Relaxed point defects in AgLiAl2Zn4O8 (P21)

Each is one defect in a periodic cell, named by the atoms that it adds and removes. Nearby atoms may have rearranged, and its site needn't be the most stable one. Unless it was free, the lattice is the bulk crystal's, which may come from another functional.

O in place of one Zn atom (Ag8Al16Li8O65Zn31, charge +1, atomic moments summing to 0.9 μB), loosely relaxed in r2SCAN:
128
Lattice="0.0005 0 10.8721 0.0002 -10.3758 5.4361 13.1023 0 0.0463" pbc="T T T"
O 4.99 -0.614 0.746
O 11.388 -0.343 0.803
O 8.168 -0.819 1.001
O 1.682 -0.927 1.216
O 3.25 -3.246 1.725
O 0.395 -3.373 1.839
O 6.592 -3.197 1.759
Zn 13.056 -0.155 1.802
Zn 3.387 -0.1 1.758
Zn 6.56 -0.021 1.817
O 9.39 -3.277 1.853
O 12.666 -5.91 3.638
O 3.625 -5.841 3.601
Zn 3.375 -2.648 3.612
O 12.703 -0.791 3.638
O 3.696 -0.698 3.605
O 6.465 -5.806 3.696
O 9.798 -5.848 3.673
Zn 0.007 -2.71 3.653
Zn 6.548 -2.611 3.651
Zn 9.675 -2.594 3.667
O 6.504 -0.619 3.702
O 9.832 -0.632 3.72
O 11.368 -3.447 4.16
Al 11.251 -5.18 4.41
Ag 1.617 -0.046 4.364
Ag 1.625 -5.253 4.482
Al 5.01 -5.21 4.5
O 4.95 -3.44 4.487
Al 11.33 -0.147 4.523
Al 5.047 -0.028 4.517
Li 8.147 -5.231 4.586
Li 8.162 -0.039 4.592
O 8.145 -8.387 4.734
O 8.113 -3.202 4.719
O 1.708 -2.934 4.671
O 1.72 -8.021 4.755
O 4.932 -5.816 6.169
O 11.108 -5.313 6.171
O 4.986 -0.595 6.187
Li 4.965 -7.862 6.329
O 0.605 -5.891 6.34
Li 4.932 -2.594 6.306
O 11.418 -0.617 6.258
Al 8.132 -7.8 6.397
O 8.071 -6.028 6.419
Al 8.035 -2.591 6.368
Al 1.753 -2.54 6.396
O 8.139 -0.828 6.424
Al 1.746 -7.941 6.508
Ag 11.469 -3.008 6.627
O 1.749 -0.791 6.622
Ag 11.792 -7.264 6.687
O 1.757 -6.216 7.139
O 3.252 -8.489 7.221
O 6.682 -8.411 7.228
Zn 6.507 -5.199 7.242
Zn 3.487 -5.103 7.225
O 3.208 -3.201 7.181
O 6.589 -3.205 7.2
O 0.34 -3.09 7.238
Zn 9.751 -10.338 7.273
O 0.33 -8.596 7.324
O 9.594 -8.345 7.25
O 9.398 -3.212 7.307
Zn 9.753 -0.081 7.274
Zn 13.101 -0.116 7.261
Zn 6.552 0 7.255
Zn 9.561 -5.211 7.361
O 3.685 -0.677 9.044
Zn 3.407 -7.855 9.095
Zn 6.592 -7.8 9.104
O 3.656 -5.839 9.062
O 6.466 -5.801 9.128
Zn 0.008 -2.659 9.105
Zn 3.342 -2.618 9.092
Zn 6.553 -2.597 9.089
O 12.72 -0.703 9.115
O 6.504 -0.606 9.138
Zn 9.759 -7.845 9.166
O 12.692 -6.044 9.237
O 9.832 -5.851 9.191
Zn 9.717 -2.562 9.185
O 9.877 -0.601 9.182
Zn 13.085 -7.958 9.253
Ag 1.551 -5.443 9.568
O 11.394 -3.485 9.61
O 11.396 -8.768 9.774
Ag 1.644 -0.017 9.847
O 4.985 -8.626 9.922
Al 11.313 -5.214 9.925
O 4.946 -3.428 9.897
Al 5.035 -5.193 9.976
Li 8.144 -5.235 10.049
Al 5.046 -0.022 9.957
Li 8.175 -0.02 10.034
O 1.734 -8.115 10.14
O 1.685 -3.072 10.107
O 8.15 -8.4 10.161
O 8.118 -3.184 10.152
O 4.96 -5.792 11.626
O 11.349 -5.477 11.676
Li 4.938 -2.638 11.744
Li 4.958 -7.812 11.769
Al 8.084 -7.826 11.833
Al 1.751 -2.678 11.844
Al 8.056 -2.592 11.821
Al 1.761 -7.809 11.89
O 8.108 -6.053 11.853
Ag 11.463 -2.647 11.898
Ag 11.493 -7.81 11.97
O 1.659 -6.048 12.028
Zn 3.418 -10.355 12.642
O 3.258 -8.381 12.642
Zn 3.346 -5.219 12.608
O 9.441 -8.501 12.741
O 6.617 -8.393 12.654
Zn 13.053 -5.279 12.664
Zn 6.535 -5.197 12.687
Zn 9.673 -5.221 12.686
O 0.407 -8.54 12.756
Zn 3.387 -7.818 14.534
Zn 6.584 -7.799 14.544
Zn 0.003 -7.834 14.575
Zn 9.743 -7.822 14.585
O 11.424 -8.596 15.225
Al 11.351 -10.348 15.389
O 4.968 -8.624 15.361

O in place of one Zn atom (Ag8Al16Li8O65Zn31, charge -1, atomic moments summing to 0.9 μB), loosely relaxed in r2SCAN:
128
Lattice="0.0005 0 10.8721 0.0002 -10.3758 5.4361 13.1023 0 0.0463" pbc="T T T"
O 5.007 -0.624 0.72
O 11.405 -0.288 0.758
O 8.145 -0.814 0.973
O 1.706 -0.904 1.269
O 3.261 -3.241 1.71
O 6.599 -3.195 1.743
O 0.399 -3.361 1.807
O 9.395 -3.241 1.84
Zn 3.413 -0.083 1.76
Zn 13.094 -0.103 1.782
Zn 6.545 -0.006 1.805
Zn 9.74 -0.011 1.813
O 12.654 -5.914 3.633
O 3.69 -5.848 3.589
O 9.732 -5.838 3.594
Zn 3.357 -2.706 3.629
Zn 6.568 -2.61 3.639
O 12.691 -0.799 3.595
O 3.726 -0.73 3.59
O 6.509 -5.787 3.685
Zn 0.055 -2.75 3.668
Zn 9.694 -2.576 3.667
O 6.527 -0.616 3.688
O 9.844 -0.613 3.706
O 11.37 -3.468 4.101
Al 11.203 -5.203 4.302
Ag 1.622 -0.11 4.381
Al 5.03 -5.21 4.488
O 4.989 -3.435 4.465
Al 11.35 -0.053 4.454
Al 5.058 -0.039 4.501
Li 8.15 -5.228 4.578
Li 8.176 -0.03 4.58
O 8.139 -8.386 4.711
O 1.714 -8.135 4.695
O 8.135 -3.193 4.717
O 1.719 -2.926 4.664
O 11.085 -5.501 6.031
O 5.038 -5.803 6.149
O 5.004 -0.603 6.172
O 11.419 -0.345 6.197
Li 4.972 -7.817 6.3
Ag 0.081 -5.389 6.348
Li 4.966 -2.613 6.284
Al 1.846 -7.852 6.432
Al 8.098 -7.796 6.375
Ag 11.58 -7.754 6.436
O 8.123 -6.029 6.415
Ag 11.505 -2.738 6.44
Al 1.809 -2.6 6.388
Al 8.082 -2.606 6.38
O 8.153 -0.836 6.412
O 1.92 -6.14 6.738
O 1.746 -0.854 6.674
O 3.303 -3.197 7.15
O 3.321 -8.496 7.166
O 6.642 -8.396 7.198
Zn 3.476 -5.152 7.153
Zn 6.55 -5.192 7.241
O 0.44 -3.264 7.232
O 6.616 -3.193 7.189
Zn 0.012 -0.087 7.18
Zn 9.759 -0.051 7.245
Zn 6.561 -0.002 7.236
O 0.459 -8.56 7.279
O 9.47 -8.431 7.279
Zn 9.659 -5.216 7.342
O 9.419 -3.253 7.318
O 12.243 -5.999 8.39
Zn 3.44 -7.858 9.035
O 3.819 -5.929 8.955
Zn 0.021 -2.702 9.035
Zn 3.392 -2.624 9.043
O 12.703 -0.76 9.045
O 3.713 -0.683 9.023
Zn 0.128 -8.025 9.144
Zn 6.597 -7.784 9.082
Zn 9.755 -7.802 9.133
O 6.552 -5.787 9.132
Zn 6.569 -2.588 9.072
O 6.517 -0.595 9.124
O 9.862 -0.626 9.147
O 9.778 -5.821 9.228
Zn 9.749 -2.602 9.152
O 11.448 -8.687 9.623
O 11.427 -3.503 9.621
O 13.001 -6.055 9.715
O 5.019 -8.643 9.907
Al 5.081 -5.216 9.938
Al 11.336 -5.24 9.886
Ag 1.954 -5.133 9.875
O 4.982 -3.444 9.885
Ag 1.631 -0.047 9.855
Al 5.05 -0.01 9.938
Al 11.355 -0.008 9.881
Li 8.151 -5.204 10.041
Li 8.179 -0.022 10.009
O 8.152 -8.405 10.142
O 1.826 -8.178 10.139
O 8.128 -3.173 10.145
O 1.709 -2.861 10.099
O 4.964 -5.792 11.598
Li 4.947 -7.812 11.749
O 11.331 -5.457 11.666
Li 4.935 -2.645 11.728
Al 8.075 -7.809 11.802
O 8.079 -6.04 11.818
Al 8.054 -2.583 11.804
Al 1.8 -7.825 11.874
Ag 11.511 -7.778 11.912
Al 1.766 -2.637 11.856
Ag 11.483 -2.626 11.879
O 1.675 -6.087 12.101
Zn 3.418 -10.368 12.635
O 3.286 -8.402 12.643
O 6.619 -8.391 12.63
Zn 9.65 -5.194 12.613
O 0.423 -8.536 12.714
O 9.43 -8.476 12.703
Zn 13.075 -5.281 12.688
Zn 3.349 -5.223 12.666
Zn 6.513 -5.199 12.677
Zn 0.058 -7.786 14.542
Zn 6.567 -7.779 14.519
Zn 9.722 -7.81 14.537
Zn 3.366 -7.749 14.537
O 11.424 -8.646 15.048
O 4.977 -8.617 15.342

O in place of one Zn atom (Ag8Al16Li8O65Zn31, charge -3, atomic moments summing to 0.9 μB), loosely relaxed in r2SCAN:
128
Lattice="0.0005 0 10.8721 0.0002 -10.3758 5.4361 13.1023 0 0.0463" pbc="T T T"
O 5.004 -0.609 0.766
O 11.404 -0.385 0.823
O 8.161 -0.833 1.037
O 1.71 -0.908 1.299
O 0.429 -3.354 1.821
O 3.292 -3.22 1.754
O 6.617 -3.181 1.803
Zn 13.078 -0.102 1.83
Zn 3.391 -0.036 1.791
Zn 6.562 -0.011 1.848
O 9.419 -3.286 1.905
Zn 9.774 -0.019 1.89
Zn 3.413 -2.619 3.633
O 12.685 -0.858 3.638
O 3.727 -0.673 3.627
O 9.68 -5.874 3.664
O 3.63 -5.797 3.65
O 6.467 -5.781 3.736
Zn 0.035 -2.798 3.678
Zn 6.598 -2.589 3.69
O 6.517 -0.592 3.743
Zn 9.808 -2.742 3.75
O 9.862 -0.733 3.766
O 11.473 -3.694 4.127
Al 11.35 -5.491 4.369
Ag 1.577 -0.068 4.402
Al 5.011 -5.182 4.544
O 4.995 -3.408 4.507
Al 11.347 -0.152 4.545
Li 8.202 -0.041 4.615
Li 8.178 -5.258 4.66
O 1.772 -2.845 4.684
O 8.127 -8.407 4.776
O 1.8 -8.148 4.775
Ag 1.593 -5.16 4.811
O 8.137 -3.189 4.764
O 12.848 -6.266 5.111
O 10.703 -5.607 6.053
O 4.954 -5.776 6.201
O 5.008 -0.549 6.211
Li 4.952 -2.562 6.322
O 11.433 -0.48 6.274
Li 4.938 -7.806 6.364
Al 8.083 -7.817 6.441
Al 1.82 -2.55 6.444
Al 8.048 -2.571 6.411
Al 1.797 -7.807 6.522
O 7.93 -6.061 6.468
Ag 11.559 -3.149 6.487
O 8.139 -0.807 6.45
O 1.773 -0.801 6.683
Ag 11.94 -7.06 6.874
O 1.853 -6.153 6.981
O 3.298 -8.478 7.247
Zn 3.401 -5.138 7.25
O 3.329 -3.157 7.183
O 6.575 -3.153 7.229
O 6.608 -8.413 7.256
Zn 6.446 -5.155 7.31
O 0.486 -3.215 7.279
Zn 9.8 -0.072 7.293
Zn 13.101 -0.098 7.285
O 0.416 -8.577 7.358
O 9.437 -8.467 7.351
Zn 9.442 -5.177 7.354
O 9.347 -3.217 7.365
Zn 6.593 -7.762 9.128
Zn 3.378 -7.739 9.085
O 12.537 -6.171 9.107
O 3.703 -5.806 9.125
Zn 0.059 -2.693 9.059
Zn 3.398 -2.609 9.086
Zn 6.586 -2.568 9.125
O 12.711 -0.769 9.124
O 3.721 -0.655 9.06
Zn 9.78 -7.828 9.164
O 6.494 -5.761 9.198
O 9.72 -5.844 9.17
Zn 9.724 -2.575 9.174
O 6.525 -0.575 9.175
O 9.851 -0.628 9.21
Zn 0.053 -7.969 9.261
Ag 1.389 -5.187 9.322
O 11.406 -3.493 9.428
O 11.401 -8.778 9.764
Al 11.268 -5.213 9.76
O 4.985 -8.583 9.945
Ag 1.603 -0.016 9.889
Al 5.051 -10.352 9.977
Al 5.041 -5.166 10.028
O 4.998 -3.393 9.955
Al 11.352 -0.02 9.958
Li 8.152 -5.218 10.098
O 1.762 -2.931 10.134
Li 8.197 -0.014 10.074
O 8.141 -8.396 10.189
O 1.78 -8.17 10.189
O 8.129 -3.18 10.203
O 11.3 -5.266 11.491
O 5.003 -5.748 11.688
Li 4.965 -7.767 11.786
Ag 11.463 -2.697 11.755
Li 4.963 -2.618 11.778
Al 1.8 -7.802 11.923
Al 8.098 -7.809 11.855
Ag 11.52 -7.703 11.938
O 8.129 -6.039 11.87
Al 1.796 -2.64 11.871
Al 8.096 -2.604 11.875
O 1.725 -6.053 12.05
Zn 13.088 -5.24 12.441
Zn 3.414 -10.319 12.679
Zn 6.571 -10.342 12.722
O 6.62 -8.359 12.68
O 3.321 -8.347 12.676
Zn 9.791 -5.269 12.709
Zn 3.349 -5.208 12.66
Zn 6.587 -5.189 12.737
O 0.494 -8.579 12.795
O 9.423 -8.515 12.756
O 12.146 -6.228 13.748
Zn 0.007 -7.757 14.609
Zn 3.383 -7.765 14.58
Zn 6.603 -7.766 14.579
Zn 9.758 -7.828 14.609
O 11.405 -8.697 15.109
Al 5.055 -10.366 15.421
O 4.996 -8.596 15.391

O in place of one Al atom (Ag8Al15Li8O65Zn32, charge +1), loosely relaxed in r2SCAN:
128
Lattice="0.0005 0 10.8721 0.0002 -10.3758 5.4361 13.1023 0 0.0463" pbc="T T T"
O 4.982 -0.616 0.746
O 11.411 -0.723 0.758
O 8.118 -0.858 0.971
O 1.733 -0.883 1.217
O 3.284 -3.24 1.764
O 6.59 -3.227 1.79
Zn 9.746 -0.177 1.807
Zn 13.089 -0.183 1.761
Zn 3.402 -0.021 1.77
Zn 6.537 -0.033 1.825
O 0.433 -3.247 1.902
O 9.376 -3.208 1.961
O 3.676 -5.873 3.616
O 3.692 -0.694 3.605
O 12.713 -0.721 3.63
O 12.738 -5.993 3.69
O 6.495 -5.811 3.721
Zn 0.045 -2.631 3.724
Zn 3.392 -2.648 3.651
Zn 6.567 -2.631 3.681
O 6.505 -0.631 3.715
O 9.863 -0.629 3.742
O 9.837 -5.88 3.789
Zn 9.711 -2.601 3.8
O 11.426 -3.483 4.175
Al 11.347 -5.226 4.432
Ag 1.66 -0.021 4.425
Ag 1.644 -5.24 4.535
Al 5.029 -5.222 4.537
O 4.97 -3.45 4.506
Al 11.349 -0.06 4.517
Al 5.04 -0.032 4.522
Li 8.149 -5.272 4.635
Li 8.151 -0.065 4.614
O 8.134 -8.407 4.716
O 1.684 -8.045 4.703
O 1.725 -2.921 4.721
O 8.126 -3.226 4.774
O 4.965 -5.809 6.204
O 11.413 -5.498 6.172
O 4.986 -0.6 6.194
O 11.411 -0.38 6.241
Li 4.937 -7.838 6.321
Li 4.944 -2.639 6.338
Al 8.084 -7.864 6.394
Al 8.068 -2.619 6.431
O 8.169 -0.847 6.448
Al 1.741 -7.839 6.461
Ag 11.465 -7.828 6.456
O 8.148 -6.088 6.481
Ag 11.46 -2.651 6.485
Al 1.784 -2.591 6.457
O 1.69 -0.849 6.691
O 1.646 -6.114 6.836
Zn 13.069 -5.187 7.148
O 0.37 -8.629 7.248
O 3.24 -8.428 7.193
O 6.616 -8.418 7.218
Zn 3.374 -5.217 7.227
Zn 9.752 -5.217 7.152
O 3.254 -3.239 7.197
O 6.607 -3.22 7.233
Zn 3.391 -0.012 7.203
O 9.442 -8.599 7.26
Zn 6.537 -5.22 7.264
O 0.415 -3.318 7.299
O 9.41 -3.314 7.344
Zn 6.558 -0.025 7.261
O 12.466 -6.133 8.838
O 10.026 -6.063 8.947
O 3.708 -0.714 9.024
O 12.81 -0.652 9.019
Zn 0.022 -8.038 9.08
Zn 9.714 -8.044 9.106
Zn 3.391 -7.804 9.074
Zn 6.555 -7.806 9.1
O 3.652 -5.853 9.071
Zn 3.403 -2.666 9.092
Zn 0.116 -2.589 9.104
Zn 6.565 -2.619 9.118
O 6.51 -0.627 9.144
O 9.822 -0.618 9.128
O 6.506 -5.812 9.157
Zn 9.686 -2.616 9.152
O 11.289 -5.744 9.627
O 11.42 -8.686 9.784
Ag 1.429 -5.288 9.792
O 11.46 -2.987 9.751
O 4.961 -8.634 9.921
O 4.984 -3.455 9.944
Al 11.356 -0.184 9.889
Al 5.031 -5.227 9.968
Al 5.043 -0.038 9.95
Li 8.164 -0.045 10.018
O 1.686 -8.041 10.107
Li 8.161 -5.22 10.065
O 1.741 -2.989 10.144
O 8.13 -8.396 10.17
O 8.137 -3.238 10.191
O 4.991 -5.833 11.627
Ag 11.454 -7.251 11.664
Li 4.945 -7.845 11.768
Al 8.119 -7.797 11.836
Ag 11.417 -2.949 11.793
Li 4.946 -2.636 11.767
Al 8.04 -2.622 11.847
Al 1.729 -7.762 11.862
O 8.152 -6.018 11.863
Al 1.811 -2.626 11.878
O 1.728 -6.016 12.093
O 11.428 -5.005 12.071
Zn 13.091 -10.345 12.633
O 0.264 -8.393 12.626
O 3.189 -8.418 12.626
Zn 3.427 -5.209 12.648
Zn 9.757 -10.354 12.697
O 6.669 -8.405 12.655
O 9.561 -8.377 12.683
Zn 6.526 -5.22 12.703
Zn 0.138 -5.191 12.795
Zn 9.618 -5.189 12.834
Zn 3.366 -7.826 14.52
Zn 6.567 -7.806 14.54
Zn 9.762 -7.878 14.595
Zn 13.076 -7.936 14.59
O 11.41 -8.782 15.195
Ag 1.704 -10.373 15.291
O 4.959 -8.639 15.339

O in place of one Al atom (Ag8Al15Li8O65Zn32, charge -1), loosely relaxed in r2SCAN:
128
Lattice="0.0005 0 10.8721 0.0002 -10.3758 5.4361 13.1023 0 0.0463" pbc="T T T"
O 4.978 -0.594 0.743
O 11.408 -0.446 0.768
O 8.117 -0.862 0.976
O 1.726 -0.889 1.247
O 3.303 -3.224 1.739
O 6.596 -3.211 1.765
Zn 9.767 -0.177 1.807
Zn 13.06 -0.186 1.777
Zn 6.552 -0.015 1.81
O 0.455 -3.302 1.883
O 9.406 -3.254 1.894
O 3.693 -5.862 3.609
Zn 3.394 -2.623 3.617
Zn 6.568 -2.606 3.646
O 12.719 -0.776 3.647
O 3.692 -0.668 3.593
O 6.501 -5.794 3.724
Zn 0.015 -2.694 3.678
Zn 9.735 -2.663 3.716
O 9.845 -0.681 3.743
O 6.496 -0.605 3.702
O 9.831 -5.851 3.835
O 12.814 -5.936 3.809
O 11.42 -3.481 4.271
Ag 1.629 -0.014 4.413
Al 5.034 -5.202 4.532
Al 11.357 -5.228 4.482
O 4.972 -3.431 4.479
Al 11.339 -0.119 4.506
Al 5.035 -0.006 4.511
Ag 1.704 -5.204 4.616
Li 8.165 -5.245 4.635
Li 8.16 -0.076 4.601
O 8.114 -8.389 4.727
O 1.714 -8.025 4.743
O 8.106 -3.208 4.728
O 1.745 -2.879 4.683
O 4.949 -5.785 6.202
O 11.395 -5.538 6.22
O 4.984 -0.584 6.177
O 11.41 -0.356 6.249
Li 4.927 -7.816 6.321
Li 4.941 -2.613 6.304
Al 8.074 -7.837 6.401
Al 1.822 -2.576 6.422
Al 8.029 -2.611 6.386
O 8.131 -0.841 6.43
Ag 11.466 -7.851 6.477
Al 1.727 -7.809 6.5
O 8.138 -6.064 6.491
Ag 11.46 -2.658 6.621
O 1.721 -0.839 6.682
O 1.607 -6.093 6.901
Zn 3.386 -10.373 7.197
O 3.248 -8.399 7.203
O 6.592 -8.395 7.212
Zn 3.343 -5.197 7.231
Zn 9.761 -5.174 7.21
O 3.297 -3.214 7.169
O 6.561 -3.197 7.199
Zn 13.097 -0.023 7.235
O 0.394 -8.629 7.296
O 9.398 -8.593 7.276
Zn 6.535 -5.196 7.259
Zn 12.996 -5.129 7.26
O 0.501 -3.309 7.277
O 9.323 -3.298 7.319
Zn 9.74 -0.042 7.284
O 12.419 -6.148 8.898
O 9.958 -6.067 8.975
O 3.712 -0.692 9.02
Zn 9.711 -8.036 9.117
Zn 3.373 -7.772 9.083
Zn 6.559 -7.789 9.095
O 3.641 -5.82 9.083
Zn 0.096 -2.584 9.119
Zn 3.403 -2.649 9.069
Zn 6.583 -2.604 9.09
O 6.512 -0.604 9.139
O 12.803 -0.635 9.079
Zn 13.096 -8.018 9.168
O 6.504 -5.795 9.153
O 11.473 -3.294 9.224
Zn 9.734 -2.616 9.162
O 9.844 -0.608 9.169
O 11.4 -8.764 9.698
O 11.227 -5.858 9.72
Ag 1.351 -5.268 9.847
O 4.955 -8.608 9.914
O 4.993 -3.428 9.923
Al 11.359 -0.065 9.912
Al 5.046 -0.02 9.948
Al 5.033 -5.199 9.963
Li 8.182 -0.03 10.028
O 1.693 -8.045 10.132
Li 8.221 -5.225 10.058
O 1.766 -2.959 10.132
O 8.104 -8.408 10.175
O 8.129 -3.224 10.162
Ag 11.507 -3.093 11.457
O 5 -5.798 11.624
Li 4.957 -2.62 11.744
Li 4.944 -7.807 11.758
Al 8.083 -7.806 11.841
Ag 11.463 -7.601 11.807
Al 8.073 -2.633 11.829
Al 1.767 -7.772 11.887
O 8.149 -6.032 11.874
Al 1.802 -2.631 11.875
O 1.744 -6.032 12.125
O 11.458 -5.418 12.133
Zn 3.397 -10.363 12.638
O 3.259 -8.394 12.625
O 6.603 -8.38 12.645
Zn 3.421 -5.193 12.644
Zn 6.55 -10.374 12.69
O 0.408 -8.488 12.726
O 9.421 -8.478 12.748
Zn 6.556 -5.203 12.699
Zn 0.084 -5.243 12.787
Zn 9.713 -5.222 12.792
Zn 3.363 -7.811 14.527
Zn 6.567 -7.79 14.535
Zn 0.001 -7.864 14.555
Zn 9.737 -7.819 14.578
O 11.408 -8.685 15.114
Ag 1.708 -10.351 15.33
O 4.961 -8.623 15.349

O in place of one Al atom (Ag8Al15Li8O65Zn32, charge -3), loosely relaxed in r2SCAN:
128
Lattice="0.0005 0 10.8721 0.0002 -10.3758 5.4361 13.1023 0 0.0463" pbc="T T T"
O 5.007 -0.553 0.772
O 11.453 -0.394 0.801
O 8.142 -0.887 1.018
O 1.755 -0.884 1.339
O 3.326 -3.191 1.8
O 6.553 -3.207 1.796
Zn 9.79 -0.101 1.803
Zn 13.086 -0.117 1.788
O 0.538 -3.389 1.95
O 9.303 -3.372 1.951
O 12.751 -0.805 3.646
O 3.733 -0.627 3.635
O 12.734 -6.062 3.719
O 9.847 -5.948 3.718
O 3.67 -5.844 3.677
O 6.465 -5.792 3.703
Zn 0.043 -2.715 3.704
Zn 9.74 -2.681 3.713
Zn 3.424 -2.575 3.682
Zn 6.59 -2.61 3.688
O 9.888 -0.721 3.719
O 6.527 -0.624 3.709
O 11.436 -3.554 4.196
Al 11.317 -5.303 4.436
Li 8.193 -5.251 4.526
Ag 1.571 -5.215 4.472
O 4.985 -3.425 4.525
Al 11.361 -0.108 4.469
Al 5.041 -5.201 4.577
Li 8.215 -0.099 4.609
O 1.731 -8.047 4.703
O 1.763 -2.905 4.722
O 8.144 -8.441 4.753
O 8.141 -3.226 4.755
O 8.108 -6.022 6.212
O 4.971 -5.772 6.241
O 11.366 -5.54 6.174
O 5.029 -0.567 6.183
O 11.429 -0.385 6.21
Ag 11.501 -7.897 6.293
Li 4.983 -2.621 6.344
Li 5.004 -7.79 6.364
Al 8.149 -7.778 6.418
Al 8.108 -2.689 6.438
Al 1.792 -7.789 6.455
Ag 11.422 -2.698 6.492
Al 1.804 -2.592 6.457
O 8.182 -0.915 6.453
O 1.708 -6.057 6.744
O 1.753 -0.85 6.665
Zn 13.057 -5.232 7.078
Zn 3.425 -10.336 7.239
O 3.292 -8.366 7.213
O 6.667 -8.361 7.235
O 3.283 -3.201 7.211
O 6.619 -3.227 7.239
Zn 6.611 -10.328 7.28
O 0.452 -8.578 7.267
O 9.497 -8.556 7.251
Zn 6.667 -5.27 7.3
Zn 3.395 -5.193 7.271
O 0.438 -3.331 7.288
Zn 6.617 -0.034 7.27
Zn 9.765 -0.02 7.268
O 9.424 -3.396 7.371
Zn 9.756 -5.397 7.457
O 8.637 -6.331 8.759
O 12.617 -6.049 8.804
O 11.114 -5.988 8.951
O 3.724 -0.648 9.031
O 12.966 -0.61 8.986
Zn 0.04 -7.92 9.081
Zn 3.452 -7.728 9.112
Zn 9.862 -7.736 9.13
Zn 6.877 -7.608 9.109
O 6.203 -5.722 9.146
Zn 0.084 -2.611 9.095
Zn 3.354 -2.585 9.092
Zn 6.529 -2.639 9.117
O 9.751 -0.61 9.115
O 3.421 -5.742 9.166
Zn 9.66 -2.658 9.173
O 6.509 -0.63 9.161
O 11.468 -8.767 9.629
Ag 1.634 -10.364 9.849
O 11.427 -2.425 9.821
O 5.039 -8.554 9.903
Al 11.394 -0.436 9.863
Al 5.104 -10.32 9.958
Ag 1.19 -5.181 9.975
Al 4.837 -5.14 10.02
O 4.902 -3.366 9.992
O 1.741 -8.053 10.121
Li 7.97 -5.241 10.053
Li 8.189 -0.048 10.053
O 8.072 -3.238 10.2
O 1.747 -2.903 10.187
O 8.161 -8.577 10.261
Ag 11.438 -7.514 11.611
Li 4.996 -7.802 11.746
O 4.916 -5.771 11.667
Li 4.951 -2.569 11.792
Al 8.101 -7.862 11.851
Al 1.793 -7.769 11.872
O 8.076 -6.081 11.873
O 11.45 -5.352 11.904
Al 8.04 -2.651 11.865
Al 1.822 -2.62 11.934
Ag 11.473 -2.891 12.017
O 1.75 -6.041 12.168
Zn 0.015 -10.37 12.559
Zn 3.429 -10.366 12.63
O 0.395 -8.465 12.65
O 3.276 -8.397 12.624
O 9.489 -8.457 12.74
O 6.632 -8.418 12.703
Zn 0.014 -5.312 12.721
Zn 9.722 -5.328 12.679
Zn 3.384 -5.163 12.733
Zn 6.519 -5.208 12.691
Zn 3.398 -7.802 14.522
Zn 9.799 -7.959 14.624
Zn 13.07 -8.014 14.581
Zn 6.627 -7.782 14.581
O 11.434 -8.931 15.05
Ag 1.725 -10.361 15.424
Al 5.066 -10.374 15.404
O 4.984 -8.604 15.371
